Relaxed structures from a DFT study of SiIN(CH3)2 adsorbed on Si-terminated Mo3Si(110)

They can include metastable forms and reference structures, such as a clean host or a free molecule. Learned potentials proposed many of the starting structures, and made any amorphous part.

A slab (C2H6IMo48NSi25), relaxed in rev-vdW-DF2 with the first 32 atoms held:
83
Lattice="11.9807 0 0 -3.9936 11.2955 0 0 0 22.5" pbc="T T F"
Si 5.99 0 6
Si 9.984 1.412 6
Si 1.997 2.824 6
Si 5.99 4.236 6
Si -1.997 5.648 6
Si 1.997 7.06 6
Si 5.99 8.472 6
Si -1.997 9.884 6
Mo 0.499 0.706 6.865
Mo 3.494 0.706 6.865
Mo -0.499 3.53 6.865
Mo 8.486 3.53 6.865
Mo 4.493 6.354 6.865
Mo 7.488 6.354 6.865
Mo 0.499 9.178 6.865
Mo 3.494 9.178 6.865
Mo 7.987 0.706 7.729
Mo 5.99 2.118 7.729
Mo 3.994 3.53 7.729
Mo 1.997 4.942 7.729
Mo 0 6.354 7.729
Mo -1.997 7.766 7.729
Mo 7.987 9.178 7.729
Mo 5.99 10.589 7.729
Mo 1.498 2.118 8.594
Mo 10.483 2.118 8.594
Mo 6.489 4.942 8.594
Mo 9.485 4.942 8.594
Mo 2.496 7.766 8.594
Mo 5.491 7.766 8.594
Mo -1.498 10.589 8.594
Mo 1.498 10.589 8.594
Si 0.01 0.008 9.432
Si 3.984 1.398 9.44
Si 7.991 2.837 9.433
Si -0.009 4.227 9.438
Si 4.006 5.654 9.446
Si 7.978 7.039 9.439
Si 0.011 8.49 9.443
Si 3.994 9.885 9.445
Mo 6.546 0.792 10.32
Mo 5.429 3.444 10.316
Mo 2.537 3.616 10.335
Mo 1.46 6.294 10.274
Mo -1.427 6.433 10.315
Mo -2.555 9.09 10.306
Mo 6.554 9.245 10.314
Mo 9.443 0.642 10.369
Mo 0.012 2.114 11.119
Mo 9.971 3.535 11.117
Mo 2.003 0.703 11.153
Mo 7.977 4.94 11.161
Mo 5.982 6.348 11.167
Mo 3.997 7.773 11.167
Mo 2.009 9.187 11.166
Mo 0.007 10.59 11.167
Mo 4.43 2.06 12.112
Mo 7.534 2.173 12.103
Mo 0.392 4.826 12.086
Mo 3.506 4.97 12.105
Mo 8.441 7.698 12.111
Mo -0.446 7.815 12.096
Mo 4.441 10.508 12.103
Mo 7.532 10.624 12.081
Si 6.033 0.074 12.7
Si 5.934 4.164 12.69
Si -1.962 5.711 12.692
Si 1.942 6.97 12.667
Si 6.039 8.528 12.699
Si -2.034 9.797 12.669
Si 9.983 1.365 12.788
Si 2.003 2.827 12.812
Si -0.522 3.159 13.697
H 0.703 0.451 14.389
N 1.095 2.524 14.559
C 1.109 1.161 15.123
H 1.55 4.502 15.189
H 2.143 0.863 15.366
C 1.617 3.476 15.574
H 2.673 3.238 15.781
I 9.974 3.612 15.777
H 0.492 1.134 16.035
H 1.029 3.394 16.499

A slab (C2H6IMo48NSi25), relaxed in rev-vdW-DF2 with the first 32 atoms held:
83
Lattice="11.9807 0 0 -3.9936 11.2955 0 0 0 22.5" pbc="T T F"
Si 5.99 0 6
Si 9.984 1.412 6
Si 1.997 2.824 6
Si 5.99 4.236 6
Si -1.997 5.648 6
Si 1.997 7.06 6
Si 5.99 8.472 6
Si -1.997 9.884 6
Mo 0.499 0.706 6.865
Mo 3.494 0.706 6.865
Mo -0.499 3.53 6.865
Mo 8.486 3.53 6.865
Mo 4.493 6.354 6.865
Mo 7.488 6.354 6.865
Mo 0.499 9.178 6.865
Mo 3.494 9.178 6.865
Mo 7.987 0.706 7.729
Mo 5.99 2.118 7.729
Mo 3.994 3.53 7.729
Mo 1.997 4.942 7.729
Mo 0 6.354 7.729
Mo -1.997 7.766 7.729
Mo 7.987 9.178 7.729
Mo 5.99 10.589 7.729
Mo 1.498 2.118 8.594
Mo 10.483 2.118 8.594
Mo 6.489 4.942 8.594
Mo 9.485 4.942 8.594
Mo 2.496 7.766 8.594
Mo 5.491 7.766 8.594
Mo -1.498 10.589 8.594
Mo 1.498 10.589 8.594
Si 0.009 0.009 9.429
Si 3.988 1.402 9.433
Si 8 2.836 9.443
Si -0.012 4.223 9.439
Si 4.001 5.658 9.428
Si 7.981 7.056 9.437
Si 0.007 8.488 9.437
Si 3.989 9.872 9.438
Mo 9.435 0.618 10.32
Mo 6.552 0.789 10.317
Mo 5.436 3.442 10.321
Mo 2.558 3.615 10.317
Mo 1.436 6.266 10.315
Mo -1.456 6.443 10.314
Mo -2.563 9.104 10.336
Mo 6.549 9.25 10.314
Mo 5.989 6.344 11.146
Mo 3.986 7.755 11.149
Mo 2.002 0.714 11.154
Mo -0.001 2.122 11.165
Mo 9.985 3.534 11.165
Mo 7.988 4.94 11.175
Mo 2.003 9.175 11.157
Mo 0.016 10.601 11.158
Mo 4.453 2.061 12.112
Mo 7.54 2.173 12.116
Mo 0.444 4.878 12.108
Mo 3.544 5.005 12.107
Mo -0.436 7.828 12.07
Mo 4.448 10.516 12.102
Mo 7.583 10.711 12.126
Mo 8.411 7.7 12.177
Si 6.047 0.067 12.692
Si 9.943 1.347 12.711
Si 2.045 2.901 12.684
Si 5.95 4.175 12.692
Si -1.954 5.726 12.703
Si 1.954 6.991 12.682
Si 5.99 8.512 12.673
Si -1.928 9.903 12.731
Si 8.072 9.292 14.142
N -2.133 9.9 14.653
H 1.2 0.614 14.755
H -1.28 7.978 14.92
H 2.911 0.359 15.231
C -2.103 11.239 15.285
C -1.243 8.973 15.387
H -0.208 9.352 15.366
H -2.412 11.154 16.338
H -1.582 8.888 16.432
I 6.979 8.953 16.376

A slab (C2H6IMo48NSi25), relaxed in rev-vdW-DF2 with the first 32 atoms held:
83
Lattice="11.9807 0 0 -3.9936 11.2955 0 0 0 22.5" pbc="T T F"
Si 5.99 0 6
Si 9.984 1.412 6
Si 1.997 2.824 6
Si 5.99 4.236 6
Si -1.997 5.648 6
Si 1.997 7.06 6
Si 5.99 8.472 6
Si -1.997 9.884 6
Mo 0.499 0.706 6.865
Mo 3.494 0.706 6.865
Mo -0.499 3.53 6.865
Mo 8.486 3.53 6.865
Mo 4.493 6.354 6.865
Mo 7.488 6.354 6.865
Mo 0.499 9.178 6.865
Mo 3.494 9.178 6.865
Mo 7.987 0.706 7.729
Mo 5.99 2.118 7.729
Mo 3.994 3.53 7.729
Mo 1.997 4.942 7.729
Mo 0 6.354 7.729
Mo -1.997 7.766 7.729
Mo 7.987 9.178 7.729
Mo 5.99 10.589 7.729
Mo 1.498 2.118 8.594
Mo 10.483 2.118 8.594
Mo 6.489 4.942 8.594
Mo 9.485 4.942 8.594
Mo 2.496 7.766 8.594
Mo 5.491 7.766 8.594
Mo -1.498 10.589 8.594
Mo 1.498 10.589 8.594
Si 3.987 1.403 9.426
Si 8 2.834 9.44
Si -0.017 4.224 9.442
Si 4.002 5.653 9.428
Si 7.979 7.056 9.442
Si 0 8.483 9.437
Si 3.995 9.869 9.437
Si -3.988 11.293 9.431
Mo 9.449 0.614 10.317
Mo 6.557 0.792 10.317
Mo 5.434 3.445 10.318
Mo 2.554 3.615 10.316
Mo 1.433 6.265 10.312
Mo -1.468 6.453 10.325
Mo -2.573 9.091 10.327
Mo 6.57 9.244 10.357
Mo 1.998 0.715 11.147
Mo 5.989 6.34 11.15
Mo 3.963 7.743 11.132
Mo 0.01 10.604 11.14
Mo -0.002 2.116 11.167
Mo 9.98 3.524 11.161
Mo 7.985 4.942 11.171
Mo 1.991 9.179 11.152
Mo 4.444 2.05 12.099
Mo 7.54 2.178 12.115
Mo 0.456 4.883 12.109
Mo 3.537 5.002 12.104
Mo -0.444 7.852 12.089
Mo 4.417 10.53 12.069
Mo 7.618 10.707 12.205
Mo 8.417 7.655 12.252
Si 6.029 0.069 12.688
Si 9.937 1.341 12.706
Si 2.041 2.889 12.686
Si 5.943 4.164 12.688
Si -1.933 5.701 12.689
Si 1.943 6.994 12.685
Si 5.895 8.472 12.676
Si -1.996 9.838 12.651
Si 7.301 9.425 14.297
H 6.61 6.573 14.631
N 8.283 7.9 14.607
H -1.919 8.975 15.092
H 8.162 5.857 15.155
C 7.532 6.761 15.195
H -1.839 7.219 15.38
C -2.491 8.104 15.441
H 7.275 6.978 16.246
H -2.79 8.271 16.49
I 6.271 10.039 16.508

A slab (C2H6IMo48NSi25), relaxed in rev-vdW-DF2 with the first 32 atoms held:
83
Lattice="11.9807 0 0 -3.9936 11.2955 0 0 0 22.5" pbc="T T F"
Si 5.99 0 6
Si 9.984 1.412 6
Si 1.997 2.824 6
Si 5.99 4.236 6
Si -1.997 5.648 6
Si 1.997 7.06 6
Si 5.99 8.472 6
Si -1.997 9.884 6
Mo 0.499 0.706 6.865
Mo 3.494 0.706 6.865
Mo -0.499 3.53 6.865
Mo 8.486 3.53 6.865
Mo 4.493 6.354 6.865
Mo 7.488 6.354 6.865
Mo 0.499 9.178 6.865
Mo 3.494 9.178 6.865
Mo 7.987 0.706 7.729
Mo 5.99 2.118 7.729
Mo 3.994 3.53 7.729
Mo 1.997 4.942 7.729
Mo 0 6.354 7.729
Mo -1.997 7.766 7.729
Mo 7.987 9.178 7.729
Mo 5.99 10.589 7.729
Mo 1.498 2.118 8.594
Mo 10.483 2.118 8.594
Mo 6.489 4.942 8.594
Mo 9.485 4.942 8.594
Mo 2.496 7.766 8.594
Mo 5.491 7.766 8.594
Mo -1.498 10.589 8.594
Mo 1.498 10.589 8.594
Si 0.002 0.009 9.429
Si 3.979 1.408 9.437
Si 7.993 2.84 9.44
Si -0.001 4.227 9.442
Si 3.989 5.652 9.431
Si 7.981 7.04 9.442
Si 0.011 8.475 9.437
Si 3.987 9.875 9.426
Mo 9.424 0.624 10.318
Mo 6.548 0.799 10.317
Mo 5.416 3.466 10.317
Mo 1.442 6.252 10.327
Mo -1.414 6.415 10.325
Mo -2.558 9.088 10.312
Mo 6.55 9.261 10.316
Mo 2.532 3.628 10.357
Mo 1.985 0.669 11.132
Mo 4.001 7.77 11.147
Mo 2.007 9.192 11.14
Mo -0.013 2.113 11.15
Mo 9.985 3.528 11.171
Mo 7.983 4.936 11.161
Mo 5.989 6.351 11.167
Mo 0.003 10.584 11.152
Mo 4.461 2.027 12.07
Mo 7.527 2.187 12.115
Mo 8.445 7.706 12.109
Mo -0.435 7.846 12.089
Mo 4.445 10.521 12.099
Mo 7.531 10.65 12.104
Mo 3.562 5.104 12.205
Mo 0.417 4.839 12.253
Si 6.042 0.059 12.688
Si 9.932 1.344 12.688
Si 2.029 2.735 12.676
Si 5.939 4.168 12.706
Si -1.968 5.726 12.689
Si 1.954 7.045 12.652
Si 6.037 8.535 12.686
Si -2.041 9.811 12.685
Si 2.458 4.381 14.297
H 0.004 2.777 14.63
N 0.693 4.797 14.608
H 1.106 6.835 15.09
C -0.128 3.708 15.196
H -1.191 3.997 15.154
C 0.48 6.003 15.442
H -0.573 6.316 15.385
H 0.161 3.537 16.247
I 3.377 3.616 16.511
H 0.743 5.779 16.49
